Relaxed structures: Al3Y on amorphous Al2O3

The learned potential PET-MAD made the oxide and the electrode by melting and quenching. DFT then relaxed the atoms toward forces of 0.1 eV/Å.

A periodic stack of oxide and electrode (Al102O87Y15), relaxed in r2SCAN:
204
Lattice="10.5 0 0 0 10.5 0 0 0 28.3947" pbc="T T T"
O 9.142 2.608 0.179
O 6.679 6.895 0.317
Al 1.782 3.112 0.448
O 1.106 6.886 0.42
O 3.563 2.517 0.598
O 9.318 5.958 0.624
Al 8.64 10.32 0.599
Al 5.007 1.427 0.679
O 9.15 8.536 0.667
O 0.426 4.115 1.092
Al 5.395 5.941 1.117
O 2.342 9.67 1.098
O 1.183 1.6 1.427
Al 7.679 7.892 1.371
O 3.775 6.535 1.477
O 7.115 9.509 1.562
Al 0.239 5.737 1.786
Al 9.406 2.464 1.956
O 8.764 0.789 2.084
O 5.979 1.499 2.142
O 8.035 3.546 2.475
O 6.022 5.14 2.509
Al 2.33 9.636 2.845
Al 7.119 0.201 2.874
O 7.611 7.087 2.909
O 1.423 6.313 2.985
Al 7.956 5.258 3.097
Al 3.107 6.635 3.098
Al 1.261 1.435 3.231
Al 6.648 2.722 3.284
O 10.46 2.65 3.405
O 9.693 5.608 3.356
O 2.976 0.667 3.461
O 0.697 10.161 3.487
O 3.058 8.287 3.756
O 6.278 9.547 4.101
O 7.41 1.413 4.249
Al 5.489 5.096 4.228
O 3.673 5.351 4.151
O 5.316 3.294 4.306
Al 6.986 7.899 4.346
Al 0.399 6.294 4.476
O 7.314 4.79 4.695
O 5.684 6.794 4.911
O 1.675 2.116 5.051
Al 0.303 3.222 5.064
O 0.787 7.86 5.245
Al 0.335 9.633 5.157
Al 2.888 0.89 5.254
O 1.113 4.851 5.373
O 8.225 8.075 5.487
Al 2.677 8.347 5.595
Al 5.615 10.187 5.671
O 4.539 1.135 5.821
Al 2.906 5.06 5.768
O 2 9.974 5.85
Al 8.129 1.391 5.9
O 9.283 2.903 5.896
Al 5.2 2.793 6.009
O 9.511 10.461 5.983
O 4.458 8.919 6.145
Al 7.973 4.119 6.224
O 3.17 6.757 6.326
Al 4.915 7.237 6.433
O 6.874 2.736 6.561
O 4.194 4.149 6.616
O 7.079 10.494 6.603
Al 8.369 9.241 6.748
O 8.263 5.39 7.272
O 5.821 6.915 7.856
Al 7.646 6.653 8.236
O 8.479 8.257 8.19
Y 4.585 4.5 9.157
Al 2.281 2.571 9.404
Al 0.757 0.463 9.58
Y 5.151 7.83 9.865
Al 4.751 1.661 10.095
Al 8.859 1.244 10.205
Y 9.143 8.594 10.358
Al 7.292 5.757 10.643
Al 6.537 10.427 10.661
Al 1.904 8.737 10.88
Al 6.94 2.936 11.164
Al 3.028 6.188 11.247
Y 10.381 3.619 11.455
Al 2.716 0.752 11.563
Al 3.269 3.504 11.869
Al 0.098 0.264 12.188
Al 6.866 8.189 12.409
Al 0.754 6.951 12.53
Al 4.156 8.348 12.642
Al 8.005 0.33 12.748
Al 8.777 6.08 12.717
Y 5.629 5.251 13.078
Y 5.137 1.301 13.425
Al 1.739 2.318 13.609
Al 7.909 2.985 13.838
Al 3.018 6.507 14.263
Y 2.036 9.741 14.26
Y 9.242 8.607 14.418
Al 10.113 1.224 14.647
Al 3.694 3.625 14.87
Y 10.398 4.606 14.872
Al 7.631 6.09 15.331
Y 5.463 8.474 15.394
Al 7.458 0.528 15.479
Al 4.896 5.633 16.019
Al 1.16 7.505 16.101
Al 4.739 0.776 16.476
Y 6.524 3.266 16.626
Y 1.863 2.07 16.698
Al 2.186 5.143 16.714
Al 9.348 2.48 16.831
Al 0.007 10.092 16.913
Al 7.934 8.727 17.189
Al 2.91 9.604 17.156
Al 9.484 6.449 17.58
Al 3.63 7.138 17.733
Al 6.594 6.283 17.938
Al 7.88 0.788 18.291
Al 0.314 4.142 18.474
Y 4.085 4.314 18.869
Al 3.5 1.16 19.064
Y 5.538 9.179 19.073
Al 10.38 1.434 19.232
Al 8.177 4.353 19.199
Al 1.333 6.767 19.156
Al 1.57 9.758 19.362
Al 5.934 1.868 19.583
Y 9.204 9.035 19.877
Al 1.845 2.847 20.316
Al 6.215 5.984 20.491
O 5.918 7.739 20.84
O 1.402 6.383 20.932
O 7.744 4.962 20.988
O 6.263 2.246 21.394
O 4.893 4.938 21.368
Al 3.022 5.705 21.53
O 9.176 7.474 21.515
O 7.933 9.737 21.789
Al 6.742 0.53 21.905
Al 0.17 6.788 22.099
Al 5.126 8.258 22.321
Al 5.599 3.578 22.377
O 3.679 7.292 22.409
Al 8.479 4.503 22.599
O 5.171 10.031 22.576
Al 8.093 8.238 22.672
O 10.048 5.366 23.097
O 8.841 2.963 23.199
O 2.407 5.303 23.2
O 6.498 7.579 23.337
O 1.007 7.791 23.276
O 6.705 4.673 23.385
O 6.887 1.032 23.639
O 4.63 2.589 23.581
Al 4.986 0.712 23.907
Al 2.63 7.053 23.896
Al 0.971 4.958 24.219
O 8.911 7.98 24.198
Al 6.149 6.089 24.288
O 3.067 0.839 24.446
Al 8.188 1.985 24.416
Al 3.087 2.633 24.56
O 1.444 3.286 24.723
O 4.536 6.33 24.942
Al 0.112 7.788 24.886
O 3.225 8.561 24.903
O 1.321 6.418 25.229
O 0.544 9.54 25.307
Al 2.276 10.006 25.314
O 9.666 1.51 25.46
O 5.382 0.626 25.683
Al 7.929 7.983 25.711
O 7.272 2.628 25.817
O 7.178 6.301 25.755
Al 4.434 7.755 25.938
Al 5.568 2.33 25.997
O 4.027 3.186 26.011
O 8.076 9.732 26.043
Al 0.334 2.765 26.055
Al 9.715 10.381 26.169
O 5.989 8.501 26.297
O 10.189 4.279 26.526
O 9.588 7.563 26.494
Al 6.388 10.162 26.851
O 2.406 10.261 27.07
O 1.322 2.141 27.379
Al 6.785 5.693 27.351
O 3.568 7.71 27.517
Al 7.598 2.528 27.656
Al 4.121 3.721 27.729
O 5.71 2.548 27.81
O 7.715 4.343 27.772
O 7.447 0.711 27.916
O 5.152 5.167 27.916
O 10.154 10.495 27.89
Al 9.494 4.345 28.126
O 2.62 4.635 28.079
Al 10.05 7.358 28.14
Al 3.462 9.389 28.17
Al 1.288 0.533 28.328
O 4.939 10.329 28.262
Al 2.707 6.371 28.363

A periodic stack of oxide and electrode (Al102O87Y15), relaxed in r2SCAN:
204
Lattice="10.5 0 0 0 10.5 0 0 0 27.9057" pbc="T T T"
O 9.778 0.961 0.1
O 7.054 2.616 0.256
O 2.269 1.698 0.489
O 6.64 7.656 0.453
O 2.04 9.814 0.483
Al 1.99 7.952 0.652
Al 8.117 1.31 0.879
O 3.892 8.004 0.888
Al 0.216 10.001 0.881
O 4.975 3.676 1.145
Al 6.78 4.308 1.158
O 0.133 3.148 1.376
Al 1.243 4.633 1.397
O 2.06 6.343 1.458
O 0.375 8.306 1.587
Al 2.43 0.626 1.912
O 10.179 5.41 1.991
Al 6.972 7.327 2.193
O 6.438 5.678 2.345
O 0.71 0.412 2.47
O 8.464 0.863 2.492
O 7.774 3.688 2.493
Al 9.502 3.858 2.549
Al 4.006 3.38 2.601
Al 10.256 7.037 2.633
Al 4.264 8.391 2.557
O 2.513 4.333 2.767
O 3.461 1.743 3.013
O 8.544 7.446 3.04
O 5.963 8.574 3.042
O 3.402 9.836 3.003
Al 2.486 6.06 3.148
Al 9.87 1.088 3.458
O 3.903 6.962 3.544
O 9.965 2.844 3.945
Al 6.888 4.574 3.932
O 1.01 6.657 3.894
O 5.078 3.799 3.98
Al 3.887 0.54 4.254
O 8.7 5.204 4.462
O 5.676 0.507 4.708
Al 6.118 9.27 4.728
Al 8.164 6.897 4.814
O 6.472 6.205 4.904
O 9.619 0.226 5.04
Al 4.777 6.695 5.126
O 7.439 3.233 5.21
Al 9.259 3.764 5.347
O 7.623 8.678 5.317
Al 4.092 3.807 5.507
O 4.766 8.441 5.601
Al 6.42 1.896 5.744
O 2.581 2.879 5.653
Al 0.797 6.644 5.68
O 9.696 7.454 5.664
O 3.151 0.183 5.85
O 3.831 5.458 5.835
Al 9.255 9.135 5.812
O 0.456 4.908 6.08
O 1.917 7.869 6.169
O 4.9 2.489 6.454
Al 9.244 1.035 6.64
O 10.021 2.6 6.574
Al 1.174 3.393 6.622
Al 3.218 8.931 6.581
O 7.493 1.133 6.928
Al 3.321 1.632 7.018
O 9.527 9.91 7.38
O 2.023 2.577 7.984
Y 6.826 0.945 9.107
Al 3.295 7.705 9.096
Al 9.408 9.312 9.105
Al 3.753 10.464 9.243
Al 7.333 4.366 9.576
Al 7.674 7.102 9.745
Al 1.774 2.842 9.751
Al 1.864 5.526 10.129
Al 1.34 9.453 10.126
Al 5.529 8.704 10.226
Al 9.877 4.132 10.334
Al 10.1 1.196 10.529
Al 5.297 3.161 10.655
Al 5.003 5.916 10.665
Al 10.203 7.091 10.678
Al 2.547 0.99 11.448
Al 7.888 2.369 11.679
Al 5.222 0.588 11.785
Y 8.184 9.501 11.851
Y 2.757 7.653 12.246
Y 3.065 3.826 12.487
Y 7.746 5.444 12.601
Al 0.44 5.19 12.67
Al 5.758 8.023 12.756
Al 0.748 10.058 12.829
Al 0.272 2.294 13.252
Al 10.224 7.673 13.544
Al 5.697 3.006 13.829
Al 4.954 5.866 13.986
Al 6.288 10.396 14.194
Al 8.281 2.855 14.384
Y 3.046 0.846 14.645
Al 7.783 7.727 14.573
Al 2.327 5.828 14.673
Al 4.244 8.496 14.861
Y 9.317 10.407 15.069
Y 9.955 5.375 15.639
Al 1.198 2.95 15.819
Al 4.055 3.848 15.793
Y 1.417 8.323 16.163
Y 6.923 5.115 16.278
Al 6.55 9.152 16.495
Y 6.04 1.604 16.793
Al 4.345 6.654 16.812
Al 9.101 2.413 16.851
Al 2.142 5.107 17.31
Al 8.766 7.847 17.255
Al 0.872 0.672 17.37
Al 3.68 9.941 17.526
Al 3.044 2.307 17.783
Al 8.594 10.454 18.135
Al 0.251 6.445 18.418
Al 7.706 3.39 18.807
Al 2.899 7.253 18.904
Y 4.759 4.601 19.046
Y 0.276 3.406 19.17
Al 8.164 6.033 19.158
Y 6.015 8.392 19.37
Y 0.397 9.066 19.734
Al 3.527 0.139 20.121
O 1.966 10.211 20.864
O 4.233 1.625 20.981
O 7.318 1.037 21.052
O 7.33 8.732 21.074
O 4.844 9.771 21.223
O 9.819 0.999 21.303
Al 8.622 2.406 21.301
O 9.949 3.728 21.322
O 4.581 4.29 21.285
Al 8.456 10.128 21.339
O 1.75 2.331 21.55
Al 5.693 0.882 21.653
Al 7.385 7.026 21.715
O 9.926 8.912 21.709
Al 0.977 0.754 21.836
Al 3.444 2.988 21.839
O 5.433 7.073 21.933
Al 0.804 3.612 22.366
Al 5.383 5.36 22.404
O 2.224 4.605 22.524
O 7.142 5.238 22.453
Al 4.625 8.545 22.491
O 8.238 2.622 23.132
O 8.261 10.154 23.226
O 5.915 1.375 23.291
Al 9.316 8.701 23.343
O 7.995 7.513 23.397
O 3.135 8.748 23.456
O 0.97 0.225 23.56
O 3.774 2.864 23.632
Al 8.124 4.337 23.62
O 0.571 2.873 23.973
Al 3.142 4.473 24
O 5.508 8.955 23.985
Al 7.636 1.117 24.095
O 4.7 5.325 24.066
Al 1.627 9.215 24.228
O 9.588 5.008 24.343
O 0.132 8.28 24.523
Al 4.966 1.956 24.723
Al 6.886 8.112 24.655
Al 0.288 1.338 24.795
Al 4.059 9.459 25.036
Al 0.393 4.191 25.129
O 7.26 4.394 25.182
O 3.89 0.711 25.345
O 9.159 0.859 25.266
O 2.008 4.955 25.25
O 6.504 1.07 25.562
Al 5.607 5.087 25.669
O 6.373 6.799 25.787
O 2.383 9.434 25.792
O 7.933 8.758 25.925
O 4.984 3.354 26.07
O 1.274 1.511 26.211
Al 8.621 4.74 26.343
Al 0.032 7.719 26.267
O 5.046 9.031 26.514
O 10.016 3.624 26.559
O 9.28 6.496 26.572
Al 8.842 10.253 26.655
O 4.261 5.995 26.83
Al 5.947 0.041 26.905
Al 2.7 0.559 26.907
Al 2.516 5.577 26.869
O 1.562 7.112 26.974
Al 7.673 7.113 27.012
O 10.143 9.163 27.192
Al 5.007 7.532 27.475
O 7.443 5.221 27.647
Al 0.702 2.475 27.715
Al 5.302 2.59 27.676
O 1.831 4.228 27.716
O 4.695 0.947 27.762
O 7.458 10.459 27.812

A periodic stack of oxide and electrode (Al102O87Y15), relaxed in r2SCAN:
204
Lattice="10.5 0 0 0 10.5 0 0 0 28.2344" pbc="T T T"
O 8.43 8.448 0.175
O 6.326 0.125 0.348
O 0.89 1.093 0.512
O 8.421 2.086 0.616
O 5.816 7.492 0.619
Al 6.675 5.973 0.783
Al 6.777 8.943 0.822
Al 9.605 7.303 0.912
Al 2.56 1.387 1.226
Al 9.96 1.752 1.333
Al 3.726 6.25 1.27
O 5.181 5.068 1.39
Al 2.153 8.847 1.557
Al 7.289 0.984 1.775
O 8.161 6.471 1.784
O 0.649 7.827 1.801
O 3.248 2.798 2.03
O 6.17 2.234 2.268
Al 4.985 3.459 2.31
O 2.454 5.355 2.316
O 3.404 7.778 2.318
O 2.479 10.465 2.333
O 7.028 9.661 2.462
O 9.061 0.763 2.584
O 0.224 2.698 2.667
Al 1.277 6.518 2.965
O 10.259 5.675 3.185
Al 2.613 3.746 3.408
Al 8.563 6.127 3.434
Al 10.151 1.264 3.853
Al 10.168 3.974 3.935
O 4.34 4.165 3.852
Al 2.446 0.283 4.085
Al 6.976 9.003 4.071
Al 3.724 7.851 4.179
O 8.366 4.58 4.284
O 1.846 7.413 4.382
O 8.208 7.592 4.357
O 5.569 7.98 4.366
O 2.825 1.932 4.514
O 0.728 0.058 4.593
O 1.365 4.291 4.588
O 3.462 9.571 4.834
O 9.886 2.519 4.985
O 6.985 10.287 5.376
Al 4.565 4.802 5.473
O 3.979 6.519 5.491
O 5.489 2.411 5.756
Al 3.799 2.196 5.988
Al 7.744 4.532 5.994
O 6.168 5.385 5.975
Al 5.59 7.183 6.042
Al 8.674 7.364 6.102
Al 1.296 7.495 6.067
O 10.148 8.271 6.101
Al 6.852 1.515 6.286
Al 0.318 9.927 6.297
O 3.331 3.883 6.408
Al 1.635 4.419 6.353
O 8.003 2.864 6.625
O 8.875 5.727 6.669
Al 3.462 9.678 6.681
Al 9.756 2.361 6.762
O 7.157 7.881 6.758
O 1.833 9.046 6.781
O 9.961 0.681 7.026
O 1.325 6.034 6.959
O 4.89 8.702 6.974
Al 6.509 9.48 6.986
O 3.449 0.887 7.117
O 0.374 3.61 7.256
O 6.795 0.501 7.748
Y 10.235 5.492 8.572
Al 3.682 0.966 9.075
Al 6.298 0.436 9.525
Al 5.346 2.989 9.835
Al 7.636 4.456 10.045
Al 5.237 5.664 10.018
Al 9.7 8.43 10.006
Al 1.628 9.654 10.019
Y 4.442 8.638 10.319
Al 7.331 7.159 10.414
Al 10.329 3.083 10.573
Y 2.727 4.355 10.891
Al 1.56 7.183 10.912
Al 7.717 2.014 10.958
Al 10.099 0.493 11.196
Al 2.157 1.411 11.186
Al 4.857 0.921 11.852
Y 9.418 5.626 12.173
Y 7.56 9.761 12.227
Al 10.31 8.426 12.597
Al 4.078 6.64 12.739
Y 5.787 3.877 12.784
Al 0.927 3.031 13.033
Al 6.831 6.965 13.122
Y 2.461 9.462 13.347
Al 1.417 6.529 13.675
Al 3.43 1.902 13.789
Y 8.647 2.513 13.796
Al 5.239 8.898 13.841
Al 10.273 0.104 13.999
Al 3.087 4.418 14.242
Al 6.117 0.929 14.521
Al 10.425 4.733 14.92
Al 7.779 5.187 14.903
Y 9.64 7.758 15.44
Y 5.08 6.356 15.749
Al 6.095 3.3 15.751
Y 1.056 2.158 15.877
Al 3.975 10.439 15.882
Al 8.707 0.55 16.202
Al 2.288 7.382 16.24
Al 6.657 9.136 16.173
Al 1.328 9.858 16.343
Al 3.044 4.276 16.826
Al 0.628 5.563 17.309
Al 7.632 6.616 17.32
Y 8.662 3.661 17.638
Al 3.207 1.667 18.149
Al 5.22 3.725 18.237
Al 8.534 8.928 18.235
Al 3.244 9.378 18.337
Al 0.748 8.167 18.377
Al 5.649 8.097 18.493
Y 6.268 0.738 18.634
Y 0.007 0.721 18.845
Al 1.217 3.527 18.797
Y 3.236 6.194 19.188
Al 9.519 6.174 19.32
Al 6.416 5.748 19.536
Al 8.505 2.447 20.729
O 6.904 0.268 20.848
Al 8.476 9.865 20.768
O 9.461 0.887 21.198
O 9.426 6.219 21.151
O 10.254 9.129 21.238
O 6.727 5.976 21.387
O 2.993 6.726 21.396
O 7.051 3.369 21.515
O 4.648 1.407 21.574
O 2.374 10.025 21.584
O 5.015 8.8 21.744
O 1.308 1.794 21.842
O 3.844 4.014 21.77
Al 3.22 8.46 21.806
Al 0.521 0.059 21.948
Al 5.326 3.097 21.927
O 9.45 3.563 21.885
Al 8.186 4.915 21.869
Al 2.953 1.178 21.997
Al 6.384 7.618 21.973
Al 9.587 7.749 22.031
O 7.933 8.501 21.965
Al 5.644 10.475 22.01
Al 2.918 5.289 22.476
Al 0.501 3.192 22.594
O 1.18 4.861 22.918
O 8.556 5.655 23.54
O 0.108 7.514 23.52
O 2.962 8.187 23.564
O 5.453 2.927 23.708
O 0.652 10.194 23.687
O 5.594 0.06 23.766
O 3.059 1.255 23.795
O 6.052 7.378 23.762
Al 10.391 5.794 23.853
O 3.834 5.567 24.053
O 0.501 2.573 24.275
Al 4.304 7.26 24.35
Al 1.367 8.599 24.438
Al 1.517 0.938 24.637
Al 4.659 1.547 24.569
Al 7.292 6.363 24.686
Al 4.928 4.26 24.781
Al 5.693 9.62 25.32
O 6.229 5.206 25.352
O 0.072 5.229 25.507
O 3.951 3.04 25.629
O 2.058 9.825 25.686
O 1.739 7.321 25.808
O 4.469 8.283 25.805
Al 0.339 3.38 25.876
O 7.234 9.309 25.917
O 4.934 0.542 26.049
O 8.457 6.923 25.951
O 1.388 1.667 26.324
Al 8.65 8.689 26.613
O 9.255 3.559 26.676
O 10.117 9.61 26.694
Al 9.119 5.444 26.799
Al 2.908 8.319 26.754
Al 2.801 2.723 26.862
O 1.717 4.123 26.962
Al 1.434 5.954 26.966
Al 1.064 10.438 27.174
O 6.238 2.668 27.279
Al 5.366 1.246 27.591
Al 7.786 3.227 27.65
O 7.691 5.02 27.92
O 10.337 6.233 27.902
O 2.885 6.67 27.948
O 3.599 1.634 28.041
O 2.273 9.338 28.113

A periodic stack of oxide and electrode (Al102O87Y15), relaxed in r2SCAN:
204
Lattice="10.5 0 0 0 10.5 0 0 0 27.9658" pbc="T T T"
O 7.992 2.924 0.085
O 8.957 5.484 0.139
O 8.226 0.194 0.224
Al 4.928 4.906 0.427
O 5.362 3.149 0.663
O 5.951 6.271 0.736
Al 7.726 6.752 0.659
O 3.22 5.046 0.938
O 3.837 8.203 0.851
Al 2.193 7.365 1.144
O 4.655 0.504 1.196
O 0.75 6.126 1.319
Al 0.817 1.851 1.385
Al 3.073 9.922 1.353
Al 6.947 2.985 1.557
O 7.06 8.366 1.554
Al 5.346 7.777 1.83
Al 8.56 0.462 1.9
O 1.613 3.288 1.904
O 1.573 8.9 1.903
O 2.182 0.888 2.032
O 7.043 1.336 2.338
O 8.478 6.503 2.322
O 9.864 1.613 2.385
O 9.356 9.519 2.442
Al 2.191 4.912 2.487
O 6.866 4.233 2.73
Al 10.157 6.125 2.73
O 2.764 6.644 2.793
Al 5.479 0.47 2.868
Al 8.29 8.207 2.885
O 4.953 9.235 2.937
Al 2.744 2.286 3.15
Al 0.544 9.072 3.443
O 3.375 3.983 3.505
O 5.598 6.898 3.475
O 0.662 5.064 3.69
O 4.299 1.512 3.752
O 10.038 7.577 3.811
Al 6.632 5.472 3.918
Al 10.31 1.526 4.104
O 1.472 2 4.399
Al 3.144 7.272 4.377
Al 5.816 8.655 4.44
O 6.335 0.018 4.519
O 7.619 8.292 4.527
O 1.947 8.613 4.576
O 10.365 10.329 4.62
O 8.926 2.103 5.033
Al 3.941 4.438 5.119
O 7.942 5.841 5.191
O 5.645 4.832 5.352
Al 1.021 5.192 5.428
O 2.764 5.782 5.398
Al 9.029 7.307 5.368
O 4.292 8.316 5.421
Al 7.354 1.15 5.46
Al 4.452 1.514 5.55
O 3.481 2.979 5.974
Al 2.81 9.26 6
O 3.099 0.482 6.1
Al 1.878 2.108 6.201
O 0.694 3.646 6.211
O 0.011 6.398 6.167
O 5.982 1.844 6.317
Al 9.749 10.322 6.322
O 9.562 8.601 6.546
Al 7.037 5.063 6.597
Al 9.607 2.915 6.689
O 8.212 0.511 6.871
O 0.335 1.192 6.855
O 7.979 3.606 6.955
O 1.864 8.576 7.36
Al 0.283 7.632 7.452
Y 7.097 1.946 8.341
Al 3.52 2.425 8.851
Y 0.698 1.398 9.086
Al 6.659 6.163 9.125
Al 9.74 3.82 9.395
Y 2.304 8.813 9.549
Al 9.52 6.655 9.58
Al 4.851 0.258 9.802
Al 3.833 6.085 9.801
Al 5.358 3.952 9.935
Al 9.765 9.417 10.209
Al 1.267 5.485 10.309
Al 5.252 8.172 10.46
Al 7.203 10.154 10.737
Al 7.769 4.35 11.045
Al 8.982 1.673 11.128
Al 2.871 1.225 11.217
Al 3.157 3.966 11.354
Al 6.307 2.06 11.699
Al 0.58 3.158 11.814
Al 0.41 7.556 11.828
Y 7.871 7.441 11.982
Al 3.045 7.461 12.286
Y 0.728 0.055 12.899
Y 5.516 5.058 13.161
Y 4.638 9.969 13.164
Al 7.859 0.007 13.49
Al 3.246 2.511 13.511
Y 8.798 3.028 13.911
Y 1.35 5.372 13.921
Al 9.675 8.173 14.163
Al 5.798 2.128 14.266
Al 3.834 7.014 14.744
Al 6.621 8.249 14.655
Al 1.028 2.492 14.988
Al 8.15 5.968 14.958
Al 1.768 8.601 15.125
Al 2.784 0.58 15.469
Al 6.838 3.841 15.958
Y 10.011 0.052 16.112
Y 3.811 3.646 16.304
Al 10.317 6.821 16.337
Al 5.743 6.242 16.41
Y 6.773 0.539 16.465
Al 4.46 9.043 16.496
Al 0.542 4.272 16.938
Al 7.958 8.274 17.016
Al 8.92 2.491 17.623
Al 1.848 1.969 17.748
Y 2.658 6.729 17.65
Al 2.138 9.731 17.841
Al 4.316 0.978 18.025
Al 6.26 2.856 18.415
Y 8.399 5.544 18.446
Al 10.377 8.497 18.355
Al 5.733 7.913 18.644
Al 5.195 5.232 18.721
Al 0.054 0.657 19.042
Y 7.889 9.985 19.839
O 9.379 5.929 20.397
Al 9.976 7.61 20.717
O 0.301 0.443 20.909
O 3.159 0.033 21.316
O 8.017 1.385 21.434
O 1.1 8.068 21.516
O 8.647 8.507 21.525
Al 1.57 9.817 21.486
Al 9.547 4.748 21.683
Al 9.72 1.497 21.842
O 5.211 2.62 21.912
O 10.399 3.138 21.867
Al 3.821 1.45 22.032
O 7.798 4.155 21.974
O 1.031 5.468 22.012
Al 6.968 2.607 22.205
O 6.326 7.013 22.26
O 2.83 2.902 22.415
Al 1.395 3.855 22.585
Al 2.084 6.853 22.589
O 3.519 5.534 22.808
O 3.575 7.996 22.824
Al 7.475 8.268 22.849
Al 4.339 3.925 22.93
Al 7.388 5.661 23.063
O 9.215 5.709 23.146
Al 4.828 6.722 23.236
O 1.642 10.066 23.287
O 7.03 9.798 23.425
O 9.643 0.819 23.524
O 5.854 4.868 23.525
O 4.262 0.632 23.616
Al 3.367 9.586 23.565
O 6.853 1.95 23.957
Al 7.945 0.543 24.137
O 0.892 4.224 24.241
Al 0.012 5.828 24.319
O 1.26 7.132 24.301
O 7.656 7.212 24.297
Al 0.572 0.312 24.44
O 4.49 3.276 24.643
Al 5.208 1.68 24.702
O 5.107 6.674 25.043
O 1.218 1.727 25.322
Al 5.298 4.846 25.337
O 3.303 9.009 25.275
Al 0.462 3.33 25.67
Al 1.69 8.224 25.737
Al 6.714 7.185 25.793
O 8.251 0.296 25.856
O 9.82 5.601 25.886
O 0.788 9.789 25.857
O 9.269 2.972 25.984
O 6.908 5.15 26.144
O 5.005 0.953 26.335
O 5.951 8.947 26.465
Al 4.353 9.684 26.546
Al 1.628 0.796 26.832
Al 8.431 4.419 26.772
O 4.237 4.672 26.76
O 1.103 4.299 27.047
Al 7.579 9.512 27.033
Al 8.861 1.572 27.135
O 7.954 7.746 27.084
O 1.467 7.249 27.223
O 2.854 2.263 27.478
Al 2.734 4.026 27.518
Al 0.185 5.88 27.488
O 2.871 10.198 27.502
O 0.191 1.376 27.769
Al 4.497 1.726 27.911
